Relaxed structures from a DFT study of the etch step (*O)3Si(OH) + H2O(g) → (*O)2Si(OH)2 + *OH (H2O breaking the Si-O back bond) on amorphous SiO2 with 4.1 OH per nm²

They can include metastable forms and reference structures, such as a clean host or a free molecule. Learned potentials proposed many of the starting structures, and made any amorphous part.

A slab (H14O61Si29), relaxed in r2SCAN+rVV10 with the first 34 atoms held:
104
Lattice="12.0481 0 0 -0.1842 12.0409 0 0 0 27.5" pbc="T T F"
H 6.495 8.504 6
H 1.397 2.37 6.221
H 5.891 4.253 6.189
H 11.44 11.547 6.235
O 0.269 11.591 6.618
O 0.771 2.226 6.933
O 8.161 3.645 7.092
H 10.633 4.226 7.212
Si 6.606 3.958 7.436
Si 6.571 8.685 7.449
Si 0.771 0.764 7.654
O 7.192 10.182 7.743
H 2.94 4.14 7.884
Si 9.444 3.98 8.027
O 5.941 2.668 8.148
O 7.549 7.546 8.092
O 5.076 8.57 8.086
O 2.237 0.405 8.21
O 6.488 5.182 8.481
O 9.145 0.083 8.704
O 11.695 0.874 8.784
O 9.067 5.368 8.81
O 3.884 10.753 8.875
O 9.703 2.679 8.951
Si 7.654 6.183 8.968
Si 7.948 10.878 9
Si 3.326 0.06 9.347
Si 10.2 1.178 9.301
Si 4.285 9.267 9.312
O 8.806 9.659 9.647
O 2.968 8.441 9.835
O 6.863 11.426 10.101
O 5.329 9.28 10.562
O 2.308 11.819 10.685
Si 3.012 4.296 9.33
O 3.016 5.892 9.46
O 4.471 1.164 9.661
Si 5.366 2.515 9.669
O 4.378 3.743 9.988
O 1.797 3.608 10.159
O 7.324 6.418 10.541
Si 2.856 7.021 10.572
O 6.529 2.634 10.808
O 10.352 1.092 10.903
Si 9.209 9.47 11.207
O 1.411 6.788 11.279
O 10.709 9.974 11.455
O 11.725 3.27 11.568
O 4.134 7.033 11.582
Si 1.292 3.312 11.671
O 9.011 7.956 11.71
Si 7.117 11.477 11.713
O 9.045 3.174 11.788
Si 10.45 2.348 11.929
Si 4.959 8.408 11.913
O 7.958 0.861 12.023
Si 7.607 2.431 12.008
Si 7.659 7.094 11.965
Si 2.01 0.29 12.134
O 8.203 10.361 12.092
O 1.954 1.923 12.215
O 0.334 11.789 12.34
O 6.407 8.004 12.49
O 1.68 4.572 12.656
Si 1.177 6.123 12.741
O 3.96 9.263 12.847
Si 11.443 10.564 12.764
O 5.892 11.297 12.759
O 7.946 6.082 13.191
O 11.706 6.153 13.34
O 0.251 9.307 13.322
O 2.754 11.632 13.264
O 10.723 1.806 13.42
O 7.127 2.751 13.52
O 1.961 7.161 13.728
O 10.383 11.187 13.831
Si 3.365 10.29 13.95
Si 1.179 8.461 14.351
Si 5.957 11.28 14.414
Si 10.294 0.642 14.458
Si 8.23 6.511 14.743
O 8.731 0.887 14.774
Si 11.196 6.621 14.825
O 9.71 7.231 14.781
Si 7.401 1.84 14.866
O 2.278 9.506 14.878
O 7.09 10.247 14.93
O 4.55 10.7 14.937
O 6.226 0.737 14.978
H 7.021 8.408 15.092
H 7.945 10.508 15.316
O 7.133 7.484 15.381
O 0.135 7.79 15.409
O 8.328 5.176 15.668
H 9.905 9.523 15.741
O 11.218 0.844 15.772
H 11.8 4.672 15.844
O 11.109 5.338 15.83
H 9.234 4.973 15.949
H 7.566 3.707 16.045
O 7.391 2.756 16.172
O 9.491 10.187 16.308
H 11.101 0.169 16.448
H 9.174 9.69 17.07

A slab (H14O61Si29), relaxed in r2SCAN+rVV10 with the first 34 atoms held:
104
Lattice="12.0481 0 0 -0.1842 12.0409 0 0 0 27.5" pbc="T T F"
H 6.495 8.504 6
H 1.397 2.37 6.221
H 5.891 4.253 6.189
H 11.44 11.547 6.235
O 0.269 11.591 6.618
O 0.771 2.226 6.933
O 8.161 3.645 7.092
H 10.633 4.226 7.212
Si 6.606 3.958 7.436
Si 6.571 8.685 7.449
Si 0.771 0.764 7.654
O 7.192 10.182 7.743
H 2.94 4.14 7.884
Si 9.444 3.98 8.027
O 5.941 2.668 8.148
O 7.549 7.546 8.092
O 5.076 8.57 8.086
O 2.237 0.405 8.21
O 6.488 5.182 8.481
O 9.145 0.083 8.704
O 11.695 0.874 8.784
O 9.067 5.368 8.81
O 3.884 10.753 8.875
O 9.703 2.679 8.951
Si 7.654 6.183 8.968
Si 7.948 10.878 9
Si 3.326 0.06 9.347
Si 10.2 1.178 9.301
Si 4.285 9.267 9.312
O 8.806 9.659 9.647
O 2.968 8.441 9.835
O 6.863 11.426 10.101
O 5.329 9.28 10.562
O 2.308 11.819 10.685
Si 3.013 4.297 9.331
O 3.006 5.892 9.466
O 4.47 1.166 9.661
Si 5.363 2.517 9.666
O 4.385 3.751 9.986
O 1.81 3.588 10.156
O 7.325 6.402 10.544
Si 2.844 7.022 10.578
O 6.532 2.632 10.8
O 10.36 1.095 10.9
Si 9.195 9.471 11.217
O 1.405 6.788 11.289
O 10.686 9.976 11.5
O 11.737 3.278 11.552
O 4.129 7.035 11.582
Si 1.304 3.312 11.673
O 8.994 7.956 11.712
Si 7.115 11.5 11.704
O 9.056 3.193 11.751
Si 10.459 2.366 11.908
Si 4.957 8.406 11.91
O 7.984 0.872 12.008
Si 7.626 2.443 11.982
Si 7.651 7.082 11.967
Si 2.007 0.281 12.14
O 8.177 10.363 12.102
O 1.95 1.913 12.221
O 0.331 11.778 12.357
O 6.405 8.002 12.483
O 1.699 4.572 12.645
O 5.874 11.373 12.739
Si 1.178 6.118 12.758
Si 11.447 10.552 12.803
O 3.986 9.271 12.86
O 7.916 6.083 13.214
O 0.27 9.306 13.346
O 2.755 11.621 13.27
O 10.71 1.825 13.401
O 11.716 6.149 13.357
O 7.165 2.769 13.5
O 1.981 7.161 13.727
O 10.395 11.194 13.878
Si 3.37 10.283 13.963
Si 1.185 8.441 14.375
Si 5.941 11.347 14.39
Si 10.325 0.664 14.456
Si 8.215 6.601 14.737
O 9.707 7.242 14.718
H 8.037 10.627 14.695
O 8.751 0.876 14.765
Si 7.442 1.862 14.844
Si 11.184 6.602 14.85
O 2.302 9.485 14.893
O 7.134 10.349 14.89
O 4.571 10.719 14.939
O 6.231 0.797 14.974
H 7.121 8.601 15.068
O 7.139 7.656 15.32
O 0.153 7.754 15.422
O 11.248 0.765 15.776
O 11.159 5.315 15.831
O 8.182 5.355 15.793
H 7.754 3.746 15.931
O 7.518 2.815 16.122
H 11.291 1.599 16.248
H 10.284 5.087 16.167
H 7.652 5.602 16.607
H 6.453 7.036 17.113
O 6.666 6.299 17.707
H 5.838 5.84 17.873

A slab (H14O61Si29), relaxed in r2SCAN+rVV10 with the first 34 atoms held:
104
Lattice="12.0481 0 0 -0.1842 12.0409 0 0 0 27.5" pbc="T T F"
H 6.495 8.504 6
H 1.397 2.37 6.221
H 5.891 4.253 6.189
H 11.44 11.547 6.235
O 0.269 11.591 6.618
O 0.771 2.226 6.933
O 8.161 3.645 7.092
H 10.633 4.226 7.212
Si 6.606 3.958 7.436
Si 6.571 8.685 7.449
Si 0.771 0.764 7.654
O 7.192 10.182 7.743
H 2.94 4.14 7.884
Si 9.444 3.98 8.027
O 5.941 2.668 8.148
O 7.549 7.546 8.092
O 5.076 8.57 8.086
O 2.237 0.405 8.21
O 6.488 5.182 8.481
O 9.145 0.083 8.704
O 11.695 0.874 8.784
O 9.067 5.368 8.81
O 3.884 10.753 8.875
O 9.703 2.679 8.951
Si 7.654 6.183 8.968
Si 7.948 10.878 9
Si 3.326 0.06 9.347
Si 10.2 1.178 9.301
Si 4.285 9.267 9.312
O 8.806 9.659 9.647
O 2.968 8.441 9.835
O 6.863 11.426 10.101
O 5.329 9.28 10.562
O 2.308 11.819 10.685
Si 3.012 4.295 9.329
O 3.009 5.892 9.456
O 4.47 1.165 9.66
Si 5.365 2.516 9.668
O 4.381 3.747 9.986
O 1.801 3.604 10.158
O 7.31 6.422 10.536
Si 2.845 7.019 10.567
O 6.533 2.634 10.797
O 10.343 1.091 10.903
Si 9.207 9.474 11.211
O 1.4 6.789 11.274
O 11.722 3.274 11.545
O 10.699 9.98 11.487
O 4.127 7.027 11.576
Si 1.287 3.311 11.669
O 8.999 7.956 11.711
Si 7.112 11.476 11.716
O 9.041 3.172 11.786
Si 10.451 2.351 11.927
Si 4.947 8.406 11.904
O 7.934 0.863 12.044
Si 7.6 2.437 12.008
Si 7.65 7.093 11.956
Si 2.01 0.287 12.139
O 8.19 10.353 12.091
O 1.95 1.921 12.214
O 0.341 11.779 12.353
O 6.386 7.982 12.502
O 1.674 4.576 12.652
Si 1.17 6.127 12.74
O 3.953 9.249 12.85
Si 11.416 10.588 12.803
O 5.888 11.261 12.757
O 7.938 6.054 13.166
O 2.771 11.632 13.264
O 10.744 1.831 13.415
O 11.704 6.151 13.352
O 0.214 9.324 13.372
O 7.096 2.792 13.504
O 1.953 7.177 13.717
O 10.36 11.246 13.842
Si 3.37 10.288 13.952
Si 1.167 8.469 14.363
Si 5.968 11.281 14.413
Si 10.288 0.7 14.488
Si 8.279 6.463 14.703
O 8.732 1.015 14.788
Si 11.21 6.613 14.846
O 9.716 7.212 14.782
O 6.205 0.751 14.928
Si 7.356 1.881 14.857
O 2.284 9.504 14.879
O 4.573 10.663 14.938
H 7.199 9.458 14.963
O 7.212 10.428 15
H 6.272 7.35 15.164
O 7.205 7.553 15.27
O 0.155 7.767 15.433
O 8.347 5.141 15.64
O 11.207 0.916 15.797
O 11.102 5.324 15.84
H 11.795 4.661 15.886
H 9.246 4.936 15.95
H 7.497 3.716 16.072
O 7.228 2.787 16.167
H 8.672 10.779 16.257
H 10.937 0.292 16.49
H 9.926 9.946 16.475
O 9.513 10.772 16.743

A slab (H14O61Si29), relaxed in r2SCAN+rVV10 with the first 34 atoms held:
104
Lattice="12.0481 0 0 -0.1842 12.0409 0 0 0 27.5" pbc="T T F"
H 6.495 8.504 6
H 1.397 2.37 6.221
H 5.891 4.253 6.189
H 11.44 11.547 6.235
O 0.269 11.591 6.618
O 0.771 2.226 6.933
O 8.161 3.645 7.092
H 10.633 4.226 7.212
Si 6.606 3.958 7.436
Si 6.571 8.685 7.449
Si 0.771 0.764 7.654
O 7.192 10.182 7.743
H 2.94 4.14 7.884
Si 9.444 3.98 8.027
O 5.941 2.668 8.148
O 7.549 7.546 8.092
O 5.076 8.57 8.086
O 2.237 0.405 8.21
O 6.488 5.182 8.481
O 9.145 0.083 8.704
O 11.695 0.874 8.784
O 9.067 5.368 8.81
O 3.884 10.753 8.875
O 9.703 2.679 8.951
Si 7.654 6.183 8.968
Si 7.948 10.878 9
Si 3.326 0.06 9.347
Si 10.2 1.178 9.301
Si 4.285 9.267 9.312
O 8.806 9.659 9.647
O 2.968 8.441 9.835
O 6.863 11.426 10.101
O 5.329 9.28 10.562
O 2.308 11.819 10.685
Si 3.007 4.298 9.332
O 2.99 5.893 9.475
O 4.471 1.167 9.662
Si 5.361 2.52 9.667
O 4.382 3.754 9.984
O 1.805 3.584 10.156
O 7.326 6.411 10.54
Si 2.837 7.026 10.587
O 6.528 2.64 10.805
O 10.353 1.091 10.9
Si 9.204 9.475 11.213
O 1.404 6.792 11.314
O 10.699 9.979 11.483
O 11.738 3.271 11.565
O 4.129 7.035 11.583
Si 1.307 3.31 11.676
O 8.999 7.963 11.715
Si 7.116 11.496 11.703
O 9.057 3.187 11.763
Si 10.46 2.355 11.916
Si 4.958 8.406 11.912
O 7.967 0.874 12.022
Si 7.622 2.447 11.988
Si 7.654 7.088 11.964
Si 2.017 0.284 12.142
O 8.194 10.374 12.101
O 1.961 1.916 12.222
O 0.339 11.785 12.358
O 6.408 8.004 12.483
O 1.708 4.568 12.649
O 5.878 11.345 12.734
Si 1.185 6.112 12.782
Si 11.462 10.549 12.788
O 3.982 9.271 12.857
O 7.935 6.073 13.19
O 0.293 9.302 13.312
O 2.772 11.63 13.268
O 10.71 1.806 13.405
O 11.73 6.111 13.409
O 7.164 2.77 13.513
O 1.981 7.162 13.748
O 10.405 11.178 13.867
Si 3.377 10.288 13.962
Si 1.193 8.459 14.374
Si 5.954 11.31 14.384
Si 10.343 0.64 14.466
H 8.042 10.522 14.593
Si 8.243 6.557 14.722
O 8.766 0.876 14.781
Si 7.445 1.829 14.826
O 9.736 7.189 14.764
Si 11.234 6.603 14.905
O 2.301 9.507 14.892
O 7.145 10.314 14.88
O 4.58 10.706 14.941
O 6.239 0.769 14.957
H 7.104 8.501 15.111
O 7.156 7.556 15.334
O 0.15 7.815 15.429
O 8.254 5.21 15.658
O 11.241 0.759 15.792
H 7.544 3.738 15.929
H 10.967 4.554 15.985
O 11.334 5.447 16.022
O 7.534 2.775 16.133
H 11.053 1.548 16.328
H 8.902 5.252 16.371
H 9.195 2.846 16.799
O 10.141 3.073 16.938
H 10.259 3.185 17.886

A slab (H14O61Si29), relaxed in r2SCAN+rVV10 with the first 34 atoms held:
104
Lattice="12.0481 0 0 -0.1842 12.0409 0 0 0 27.5" pbc="T T F"
H 6.495 8.504 6
H 1.397 2.37 6.221
H 5.891 4.253 6.189
H 11.44 11.547 6.235
O 0.269 11.591 6.618
O 0.771 2.226 6.933
O 8.161 3.645 7.092
H 10.633 4.226 7.212
Si 6.606 3.958 7.436
Si 6.571 8.685 7.449
Si 0.771 0.764 7.654
O 7.192 10.182 7.743
H 2.94 4.14 7.884
Si 9.444 3.98 8.027
O 5.941 2.668 8.148
O 7.549 7.546 8.092
O 5.076 8.57 8.086
O 2.237 0.405 8.21
O 6.488 5.182 8.481
O 9.145 0.083 8.704
O 11.695 0.874 8.784
O 9.067 5.368 8.81
O 3.884 10.753 8.875
O 9.703 2.679 8.951
Si 7.654 6.183 8.968
Si 7.948 10.878 9
Si 3.326 0.06 9.347
Si 10.2 1.178 9.301
Si 4.285 9.267 9.312
O 8.806 9.659 9.647
O 2.968 8.441 9.835
O 6.863 11.426 10.101
O 5.329 9.28 10.562
O 2.308 11.819 10.685
Si 2.984 4.284 9.34
O 2.891 5.871 9.525
O 4.458 1.174 9.656
Si 5.348 2.524 9.658
O 4.38 3.769 9.973
O 1.809 3.524 10.158
O 7.379 6.406 10.557
Si 2.895 7.035 10.614
O 6.511 2.613 10.791
O 10.293 1.055 10.906
Si 9.206 9.489 11.199
O 10.682 10.057 11.422
O 11.702 3.167 11.479
O 1.54 6.976 11.464
O 4.255 6.984 11.508
Si 1.253 3.276 11.664
O 9.093 7.957 11.689
Si 7.087 11.461 11.719
O 9.004 3.159 11.766
Si 10.406 2.333 11.908
Si 5.028 8.367 11.893
Si 7.572 2.416 11.994
Si 7.74 7.085 11.974
Si 1.999 0.267 12.142
O 7.921 0.843 12.063
O 8.16 10.326 12.093
O 1.94 1.903 12.249
O 11.327 5.925 12.433
H 10.756 6.701 12.39
O 0.318 11.784 12.389
O 6.482 7.991 12.478
O 1.515 4.587 12.613
Si 0.866 6.096 12.65
O 4 9.161 12.843
Si 11.357 10.607 12.777
O 5.856 11.282 12.76
O 8.118 6.134 13.224
O 2.734 11.537 13.233
O 10.66 1.848 13.429
O 0.006 9.301 13.408
O 7.053 2.768 13.486
O 10.259 11.256 13.791
Si 3.322 10.175 13.906
O 1.187 6.957 14
Si 10.196 0.685 14.443
Si 5.875 11.278 14.418
Si 0.873 8.471 14.497
O 2.215 9.338 14.739
O 8.659 0.969 14.823
Si 7.295 1.886 14.849
Si 8.364 6.62 14.767
O 9.717 7.551 14.826
O 4.482 10.645 14.917
O 6.145 0.752 14.964
O 7.02 10.275 14.99
H 7.928 10.557 15.145
H 7.007 8.376 15.201
O 7.12 7.43 15.39
O 8.595 5.26 15.649
O 11.097 0.61 15.799
O -0.015 8.389 15.848
H 7.616 3.765 15.959
O 7.276 2.864 16.114
Si 10.432 8.269 16.099
H 10.392 10.512 16.3
O 9.816 9.745 16.399
H 10.996 1.307 16.451
H 9.015 5.467 16.494
O 10.101 7.265 17.345
H 10.112 7.628 18.231

A slab (H14O61Si29), relaxed in r2SCAN+rVV10 with the first 34 atoms held:
104
Lattice="12.0481 0 0 -0.1842 12.0409 0 0 0 27.5" pbc="T T F"
H 6.495 8.504 6
H 1.397 2.37 6.221
H 5.891 4.253 6.189
H 11.44 11.547 6.235
O 0.269 11.591 6.618
O 0.771 2.226 6.933
O 8.161 3.645 7.092
H 10.633 4.226 7.212
Si 6.606 3.958 7.436
Si 6.571 8.685 7.449
Si 0.771 0.764 7.654
O 7.192 10.182 7.743
H 2.94 4.14 7.884
Si 9.444 3.98 8.027
O 5.941 2.668 8.148
O 7.549 7.546 8.092
O 5.076 8.57 8.086
O 2.237 0.405 8.21
O 6.488 5.182 8.481
O 9.145 0.083 8.704
O 11.695 0.874 8.784
O 9.067 5.368 8.81
O 3.884 10.753 8.875
O 9.703 2.679 8.951
Si 7.654 6.183 8.968
Si 7.948 10.878 9
Si 3.326 0.06 9.347
Si 10.2 1.178 9.301
Si 4.285 9.267 9.312
O 8.806 9.659 9.647
O 2.968 8.441 9.835
O 6.863 11.426 10.101
O 5.329 9.28 10.562
O 2.308 11.819 10.685
Si 2.984 4.281 9.341
O 2.885 5.869 9.523
O 4.459 1.173 9.656
Si 5.349 2.524 9.661
O 4.383 3.771 9.971
O 1.814 3.518 10.161
O 7.374 6.414 10.553
Si 2.896 7.032 10.612
O 6.511 2.609 10.795
O 10.29 1.055 10.906
Si 9.201 9.494 11.203
O 10.669 10.068 11.443
O 11.7 3.166 11.467
O 1.548 6.979 11.471
O 4.263 6.978 11.498
Si 1.249 3.271 11.665
O 9.084 7.965 11.701
Si 7.078 11.473 11.708
O 9.002 3.158 11.77
Si 10.407 2.332 11.913
Si 5.027 8.362 11.89
Si 7.571 2.418 12.005
Si 7.737 7.081 11.973
Si 2.001 0.261 12.149
O 7.921 0.842 12.068
O 8.139 10.323 12.101
O 1.935 1.896 12.25
O 11.326 5.931 12.419
H 10.762 6.712 12.39
O 0.326 11.769 12.416
O 6.479 7.985 12.49
O 1.51 4.586 12.611
Si 0.865 6.096 12.65
O 5.828 11.292 12.724
O 3.998 9.149 12.844
Si 11.336 10.619 12.808
O 8.115 6.11 13.205
O 2.755 11.534 13.234
O 10.674 1.852 13.425
O -0.026 9.304 13.44
O 7.045 2.763 13.493
O 10.218 11.272 13.796
Si 3.329 10.168 13.91
O 1.175 6.962 14
H 7.916 10.371 14.333
Si 5.88 11.269 14.378
Si 10.215 0.716 14.474
Si 0.865 8.474 14.507
O 2.212 9.341 14.737
O 8.669 1.001 14.826
Si 8.391 6.534 14.757
O 9.744 7.462 14.831
O 6.147 0.727 14.949
Si 7.289 1.877 14.859
O 7.108 10.292 14.86
O 4.512 10.611 14.916
H 6.95 8.24 15.102
O 7.163 7.351 15.418
O 8.621 5.163 15.609
O 11.165 0.816 15.776
O -0.002 8.378 15.871
H 7.575 3.726 16.01
O 7.19 2.841 16.131
Si 10.465 8.134 16.128
H 11.166 0.051 16.358
H 9.172 5.307 16.39
O 9.851 9.597 16.494
H 8.892 9.681 16.53
O 10.23 7.023 17.303
H 10.529 7.21 18.194

A slab (H14O61Si29), relaxed in r2SCAN+rVV10 with the first 34 atoms held:
104
Lattice="12.0481 0 0 -0.1842 12.0409 0 0 0 27.5" pbc="T T F"
H 6.495 8.504 6
H 1.397 2.37 6.221
H 5.891 4.253 6.189
H 11.44 11.547 6.235
O 0.269 11.591 6.618
O 0.771 2.226 6.933
O 8.161 3.645 7.092
H 10.633 4.226 7.212
Si 6.606 3.958 7.436
Si 6.571 8.685 7.449
Si 0.771 0.764 7.654
O 7.192 10.182 7.743
H 2.94 4.14 7.884
Si 9.444 3.98 8.027
O 5.941 2.668 8.148
O 7.549 7.546 8.092
O 5.076 8.57 8.086
O 2.237 0.405 8.21
O 6.488 5.182 8.481
O 9.145 0.083 8.704
O 11.695 0.874 8.784
O 9.067 5.368 8.81
O 3.884 10.753 8.875
O 9.703 2.679 8.951
Si 7.654 6.183 8.968
Si 7.948 10.878 9
Si 3.326 0.06 9.347
Si 10.2 1.178 9.301
Si 4.285 9.267 9.312
O 8.806 9.659 9.647
O 2.968 8.441 9.835
O 6.863 11.426 10.101
O 5.329 9.28 10.562
O 2.308 11.819 10.685
Si 2.983 4.283 9.338
O 2.888 5.87 9.518
O 4.457 1.174 9.654
Si 5.346 2.524 9.659
O 4.381 3.772 9.971
O 1.812 3.52 10.155
O 7.369 6.417 10.55
Si 2.896 7.032 10.609
O 6.502 2.607 10.797
O 10.282 1.053 10.905
Si 9.197 9.5 11.208
O 11.696 3.165 11.456
O 1.546 6.974 11.464
O 4.261 6.977 11.497
O 10.658 10.081 11.476
O 8.991 3.165 11.749
Si 1.245 3.27 11.657
O 9.078 7.969 11.706
Si 7.073 11.472 11.712
Si 10.396 2.341 11.897
Si 5.025 8.362 11.89
Si 7.565 2.423 12.003
Si 7.732 7.083 11.968
Si 1.998 0.259 12.148
O 7.907 0.845 12.084
O 8.138 10.329 12.102
O 1.931 1.896 12.244
O 11.325 5.924 12.407
H 10.757 6.703 12.415
O 0.323 11.772 12.423
O 6.474 7.981 12.494
O 1.506 4.582 12.608
Si 0.862 6.094 12.643
O 5.822 11.282 12.723
O 3.992 9.146 12.841
Si 11.333 10.628 12.838
O 8.109 6.093 13.187
O 2.751 11.532 13.233
O 10.645 1.872 13.414
O 7.054 2.784 13.495
O -0.036 9.308 13.465
Si 3.324 10.165 13.908
O 10.245 11.3 13.852
O 1.171 6.96 13.992
Si 5.874 11.27 14.377
Si 10.214 0.749 14.492
Si 0.864 8.469 14.517
H 7.975 10.514 14.593
Si 8.422 6.496 14.734
O 2.212 9.334 14.738
O 9.833 7.329 14.812
O 6.141 0.737 14.924
O 8.671 1.035 14.864
Si 7.275 1.892 14.859
O 7.085 10.299 14.899
O 4.507 10.609 14.913
H 7.042 8.266 15.068
O 7.253 7.385 15.412
O 8.585 5.122 15.599
O 11.169 0.795 15.793
O 0.014 8.343 15.888
H 7.519 3.739 16.015
O 7.148 2.847 16.137
Si 10.512 7.965 16.151
H 11.069 1.517 16.414
H 9.169 5.26 16.359
O 9.773 9.324 16.635
H 8.82 9.287 16.757
O 10.378 6.746 17.243
H 10.616 6.923 18.155

A slab (H14O61Si29), relaxed in r2SCAN+rVV10 with the first 34 atoms held:
104
Lattice="12.0481 0 0 -0.1842 12.0409 0 0 0 27.5" pbc="T T F"
H 6.495 8.504 6
H 1.397 2.37 6.221
H 5.891 4.253 6.189
H 11.44 11.547 6.236
O 0.269 11.59 6.618
O 0.771 2.226 6.933
O 8.161 3.645 7.092
H 10.634 4.226 7.212
Si 6.606 3.958 7.436
Si 6.571 8.685 7.449
Si 0.771 0.764 7.654
O 7.192 10.182 7.744
H 2.94 4.14 7.884
Si 9.444 3.98 8.027
O 5.941 2.668 8.148
O 7.549 7.546 8.092
O 5.076 8.57 8.086
O 2.237 0.405 8.21
O 6.488 5.182 8.481
O 9.145 0.083 8.704
O 11.695 0.874 8.784
O 9.067 5.368 8.81
O 3.884 10.753 8.875
O 9.703 2.679 8.951
Si 7.654 6.183 8.968
Si 7.948 10.878 9
Si 3.326 0.06 9.346
Si 10.2 1.178 9.301
Si 4.285 9.267 9.312
O 8.806 9.659 9.647
O 2.968 8.441 9.835
O 6.863 11.426 10.101
O 5.329 9.28 10.562
O 2.308 11.819 10.685
Si 2.985 4.284 9.339
O 2.894 5.872 9.523
O 4.458 1.174 9.656
Si 5.348 2.523 9.659
O 4.38 3.768 9.973
O 1.81 3.526 10.159
O 7.379 6.406 10.556
Si 2.896 7.034 10.613
O 6.509 2.61 10.793
O 10.293 1.055 10.906
Si 9.205 9.488 11.199
O 10.68 10.059 11.424
O 11.701 3.167 11.474
O 1.542 6.974 11.462
O 4.256 6.983 11.508
Si 1.251 3.277 11.663
O 9.093 7.957 11.689
Si 7.086 11.46 11.719
O 9.002 3.159 11.765
Si 10.405 2.335 11.906
Si 5.029 8.367 11.894
Si 7.572 2.415 11.995
Si 7.741 7.084 11.974
Si 1.997 0.267 12.141
O 7.921 0.841 12.067
O 8.158 10.324 12.093
O 1.937 1.903 12.248
O 11.325 5.927 12.427
H 10.756 6.704 12.377
O 0.316 11.784 12.39
O 6.482 7.989 12.479
O 1.511 4.586 12.615
Si 0.864 6.097 12.647
O 4 9.16 12.843
Si 11.354 10.61 12.779
O 5.853 11.281 12.758
O 8.12 6.132 13.222
O 2.733 11.536 13.232
O 10.661 1.852 13.426
O 0.002 9.304 13.412
O 7.056 2.768 13.487
O 10.255 11.26 13.792
Si 3.321 10.174 13.906
O 1.183 6.958 13.997
Si 10.2 0.691 14.444
Si 5.876 11.275 14.416
Si 0.871 8.471 14.497
O 2.215 9.337 14.737
O 8.666 0.98 14.83
Si 8.368 6.61 14.766
O 9.716 7.547 14.827
Si 7.295 1.887 14.851
O 4.481 10.645 14.916
O 6.15 0.748 14.961
O 7.019 10.27 14.985
H 7.93 10.546 15.13
H 7 8.355 15.204
O 7.121 7.41 15.396
O 8.609 5.248 15.641
O 11.111 0.616 15.793
O -0.014 8.387 15.85
H 7.609 3.763 15.965
O 7.261 2.865 16.117
Si 10.434 8.259 16.1
H 10.393 10.499 16.318
H 11.048 1.332 16.428
O 9.814 9.733 16.405
H 9.04 5.452 16.481
O 10.109 7.245 17.339
H 10.151 7.59 18.232
